Relaxed surfaces of CoNiO2 (R-3m)

Miller indices refer to the conventional cell with roughly a = 3.0 Å, c = 14.6 Å. A slab's termination, or an adsorbate's site, needn't be the most stable one. Unless it was free, the lattice is the bulk crystal's, which may come from another functional.

A (10-14) slab (4 Co, 4 Ni and 8 O atoms, net moment 4 μB), relaxed in r2SCAN:
16
Lattice="2.9689 0 0 0 5.928 0 0 0 20.332" pbc="T T F"
Co 1.484 1.436 7.035
O 0 2.937 7.034
O 0 5.891 7.032
Ni 1.484 4.409 7.061
O 1.484 1.462 9.144
Co 0 2.948 9.111
O 1.484 4.449 9.106
Ni 0 5.921 9.107
O 0 0.005 11.188
Ni 1.484 1.474 11.225
O 0 2.947 11.226
Co 1.484 4.448 11.221
Co 0 0.031 13.297
O 1.484 1.504 13.3
Ni 0 2.987 13.271
O 1.484 4.459 13.298

A (10-14) slab with O added as an adsorbate (8 Co, 8 Ni and 17 O atoms, net moment 10 μB), relaxed in r2SCAN with the first 16 atoms held:
33
Lattice="-5.9378 0 0 -2.9689 -5.928 0 0 0 20.332" pbc="T T F"
Co -7.422 -4.492 5.785
Co -4.453 -4.492 5.785
O -5.938 -2.991 5.784
O -2.969 -2.991 5.784
Ni -4.453 -1.519 5.811
Ni -1.484 -1.519 5.811
O -5.938 -0.037 5.782
O -2.969 -0.037 5.782
O -7.422 -4.466 7.894
O -4.453 -4.466 7.894
Co -5.938 -2.98 7.861
Co -2.969 -2.98 7.861
O -4.453 -1.479 7.856
O -1.484 -1.479 7.856
Ni -5.938 -0.007 7.857
Ni -2.969 -0.007 7.857
O -5.94 -2.964 9.946
O -2.967 -0.008 9.864
O -0.001 0 9.868
Ni -7.427 -4.492 9.987
Ni -4.449 -4.489 9.986
O -2.968 -2.954 9.951
Co -4.463 -1.426 10.007
Co -1.476 -1.426 10.004
O -7.448 -4.318 11.999
O -4.431 -4.315 11.996
Ni -5.939 -2.995 12.009
Ni -2.969 -2.993 12.013
O -4.474 -1.672 12.063
O -1.466 -1.674 12.061
Co -4.238 -0.018 12.775
Co -1.71 -0.017 12.764
O -5.94 -5.832 14.041

A (10-14) slab (8 Co, 8 Ni and 16 O atoms, net moment 8 μB), relaxed in r2SCAN with the first 16 atoms held:
32
Lattice="-5.9378 0 0 -2.9689 -5.928 0 0 0 20.332" pbc="T T F"
Co -7.422 -4.492 5.785
Co -4.453 -4.492 5.785
O -5.938 -2.991 5.784
O -2.969 -2.991 5.784
Ni -4.453 -1.519 5.811
Ni -1.484 -1.519 5.811
O -5.938 -0.037 5.782
O -2.969 -0.037 5.782
O -7.422 -4.466 7.894
O -4.453 -4.466 7.894
Co -5.938 -2.98 7.861
Co -2.969 -2.98 7.861
O -4.453 -1.479 7.856
O -1.484 -1.479 7.856
Ni -5.938 -0.007 7.857
Ni -2.969 -0.007 7.857
O -5.938 -5.922 9.891
O -5.938 -0.003 9.883
Ni -7.426 -4.474 9.975
Ni -4.449 -4.474 9.974
O -5.938 -2.955 9.96
O -2.969 -2.956 9.955
Co -4.46 -1.448 9.998
Co -1.478 -1.447 9.998
O -7.415 -4.265 12.02
O -4.46 -4.264 12.02
Ni -5.938 -2.979 12.041
Ni -2.969 -3.028 12.04
O -4.421 -1.757 12.145
O -1.517 -1.757 12.146
Co -4.211 -0.037 12.418
Co -1.727 -0.036 12.417

A (10-14) slab with OH added as an adsorbate (8 Co, 1 H, 8 Ni and 17 O atoms, net moment 9 μB), relaxed in r2SCAN with the first 16 atoms held:
34
Lattice="-5.9378 0 0 -2.9689 -5.928 0 0 0 20.332" pbc="T T F"
Co -7.422 -4.492 5.785
Co -4.453 -4.492 5.785
O -5.938 -2.991 5.784
O -2.969 -2.991 5.784
Ni -4.453 -1.519 5.811
Ni -1.484 -1.519 5.811
O -5.938 -0.037 5.782
O -2.969 -0.037 5.782
O -7.422 -4.466 7.894
O -4.453 -4.466 7.894
Co -5.938 -2.98 7.861
Co -2.969 -2.98 7.861
O -4.453 -1.479 7.856
O -1.484 -1.479 7.856
Ni -5.938 -0.007 7.857
Ni -2.969 -0.007 7.857
Ni -4.453 -4.454 9.942
O -5.943 -2.979 9.916
O -2.964 -2.981 9.916
Co -1.485 -1.481 9.92
Ni -7.422 -4.499 10.012
Co -4.452 -1.468 10.01
O -2.952 -0.005 9.955
O -0.016 -0.004 9.958
O -4.456 -4.296 11.908
O -1.485 -1.646 11.85
Ni -5.941 -2.978 11.979
Ni -2.969 -2.977 11.978
O -7.421 -4.512 12.058
O -4.45 -1.437 12.058
Co -0.117 -0.015 12.25
Co -2.838 -0.016 12.254
O -1.471 -0.093 13.772
H -4.436 -5.177 14.235

A (10-14) slab with OH added as an adsorbate (8 Co, 1 H, 8 Ni and 17 O atoms, net moment 9 μB), relaxed in r2SCAN with the first 16 atoms held:
34
Lattice="-5.9378 0 0 -2.9689 -5.928 0 0 0 20.332" pbc="T T F"
Co -7.422 -4.492 5.785
Co -4.453 -4.492 5.785
O -5.938 -2.991 5.784
O -2.969 -2.991 5.784
Ni -4.453 -1.519 5.811
Ni -1.484 -1.519 5.811
O -5.938 -0.037 5.782
O -2.969 -0.037 5.782
O -7.422 -4.466 7.894
O -4.453 -4.466 7.894
Co -5.938 -2.98 7.861
Co -2.969 -2.98 7.861
O -4.453 -1.479 7.856
O -1.484 -1.479 7.856
Ni -5.938 -0.007 7.857
Ni -2.969 -0.007 7.857
O -2.95 -2.984 9.944
O -2.952 -0.005 9.912
O -2.973 -5.921 10.02
Ni -7.422 -4.462 9.975
Ni -4.457 -4.452 9.957
O -5.957 -2.965 9.953
Co -4.445 -1.487 9.959
Co -1.467 -1.456 9.995
O -7.403 -4.435 12.01
O -4.491 -4.447 11.964
Ni -5.951 -2.986 12.012
Ni -2.99 -3.007 12.001
O -4.453 -1.531 11.975
O -1.543 -1.536 12.017
Co -3.016 -0.013 12.051
Co -0.075 -0.066 12.203
O -0.048 -0.052 14.008
H -8.351 -5.353 14.419

A (10-14) slab (8 Co, 8 Ni and 16 O atoms, net moment 8 μB), relaxed in r2SCAN with the first 16 atoms held:
32
Lattice="-5.9378 0 0 -2.9689 -5.928 0 0 0 20.332" pbc="T T F"
Co -7.422 -4.492 5.785
Co -4.453 -4.492 5.785
O -5.938 -2.991 5.784
O -2.969 -2.991 5.784
Ni -4.453 -1.519 5.811
Ni -1.484 -1.519 5.811
O -5.938 -0.037 5.782
O -2.969 -0.037 5.782
O -7.422 -4.466 7.894
O -4.453 -4.466 7.894
Co -5.938 -2.98 7.861
Co -2.969 -2.98 7.861
O -4.453 -1.479 7.856
O -1.484 -1.479 7.856
Ni -5.938 -0.007 7.857
Ni -2.969 -0.007 7.857
O -5.936 -5.923 9.939
O -2.968 -5.923 9.937
Ni -7.424 -4.454 9.975
Ni -4.454 -4.454 9.975
O -5.94 -2.982 9.977
O -2.969 -2.982 9.976
Co -4.453 -1.481 9.971
Co -1.485 -1.48 9.971
Co -5.94 -5.893 12.047
Co -2.971 -5.893 12.048
Ni -5.939 -2.937 12.022
Ni -2.971 -2.937 12.022
O -4.454 -1.468 12.046
O -7.425 -4.421 12.051
O -4.455 -4.422 12.05
O -1.484 -1.466 12.05

A (10-14) slab (8 Co, 8 Ni and 16 O atoms, net moment 8 μB), relaxed in HSE06+D4 with the first 16 atoms held:
32
Lattice="-5.9378 0 0 -2.9689 -5.928 0 0 0 20.332" pbc="T T F"
Co -7.422 -4.492 5.785
Co -4.453 -4.492 5.785
O -5.938 -2.991 5.784
O -2.969 -2.991 5.784
Ni -4.453 -1.519 5.811
Ni -1.484 -1.519 5.811
O -5.938 -0.037 5.782
O -2.969 -0.037 5.782
O -7.422 -4.466 7.894
O -4.453 -4.466 7.894
Co -5.938 -2.98 7.861
Co -2.969 -2.98 7.861
O -4.453 -1.479 7.856
O -1.484 -1.479 7.856
Ni -5.938 -0.007 7.857
Ni -2.969 -0.007 7.857
O -5.938 -5.918 9.937
O -2.969 -5.918 9.937
Ni -7.422 -4.454 9.968
Ni -4.453 -4.454 9.968
O -5.938 -2.987 9.976
O -2.969 -2.987 9.976
Co -4.453 -1.482 9.967
Co -1.484 -1.482 9.967
Co -5.938 -5.902 12.043
Co -2.969 -5.902 12.043
Ni -5.938 -2.946 12.013
Ni -2.969 -2.946 12.013
O -7.422 -4.424 12.054
O -4.453 -4.424 12.054
O -4.453 -1.481 12.06
O -1.484 -1.481 12.06

A (10-14) slab with O added as an adsorbate (8 Co, 8 Ni and 17 O atoms, net moment 10 μB), relaxed in HSE06+D4 with the first 16 atoms held:
33
Lattice="-5.9378 0 0 -2.9689 -5.928 0 0 0 20.332" pbc="T T F"
Co -7.422 -4.492 5.785
Co -4.453 -4.492 5.785
O -5.938 -2.991 5.784
O -2.969 -2.991 5.784
Ni -4.453 -1.519 5.811
Ni -1.484 -1.519 5.811
O -5.938 -0.037 5.782
O -2.969 -0.037 5.782
O -7.422 -4.466 7.894
O -4.453 -4.466 7.894
Co -5.938 -2.98 7.861
Co -2.969 -2.98 7.861
O -4.453 -1.479 7.856
O -1.484 -1.479 7.856
Ni -5.938 -0.007 7.857
Ni -2.969 -0.007 7.857
O -5.938 -5.917 9.913
O -2.97 -5.917 9.895
Ni -7.43 -4.487 9.962
Ni -4.448 -4.488 9.962
O -5.939 -2.983 10.001
O -2.97 -2.966 10
Co -4.462 -1.425 9.963
Co -1.478 -1.425 9.963
Ni -5.94 -2.986 12.004
Ni -2.971 -2.969 12.005
O -7.456 -4.324 12.059
O -4.424 -4.324 12.061
O -4.487 -1.645 12.127
O -1.456 -1.646 12.128
Co -4.267 -0.005 12.756
Co -1.683 -0.006 12.755
O -5.944 -5.903 14.003

A (10-14) slab with OH added as an adsorbate (8 Co, 1 H, 8 Ni and 17 O atoms, net moment 9 μB), relaxed in HSE06+D4 with the first 16 atoms held:
34
Lattice="-5.9378 0 0 -2.9689 -5.928 0 0 0 20.332" pbc="T T F"
Co -7.422 -4.492 5.785
Co -4.453 -4.492 5.785
O -5.938 -2.991 5.784
O -2.969 -2.991 5.784
Ni -4.453 -1.519 5.811
Ni -1.484 -1.519 5.811
O -5.938 -0.037 5.782
O -2.969 -0.037 5.782
O -7.422 -4.466 7.894
O -4.453 -4.466 7.894
Co -5.938 -2.98 7.861
Co -2.969 -2.98 7.861
O -4.453 -1.479 7.856
O -1.484 -1.479 7.856
Ni -5.938 -0.007 7.857
Ni -2.969 -0.007 7.857
Ni -4.453 -4.441 9.946
O -5.971 -2.941 9.927
O -2.936 -2.942 9.927
O -2.914 -0.027 9.917
O -0.055 -0.027 9.917
Ni -7.422 -4.497 10.018
Co -4.453 -1.464 10.019
Co -1.485 -1.447 9.973
O -1.485 -1.634 11.799
O -4.454 -4.312 11.913
Ni -5.919 -2.974 11.994
Ni -2.989 -2.975 11.995
O -7.423 -4.455 12.074
O -4.453 -1.462 12.083
Co -5.867 -5.915 12.347
Co -3.037 -5.915 12.346
O -1.483 -0.164 13.813
H -4.45 -5.335 14.401
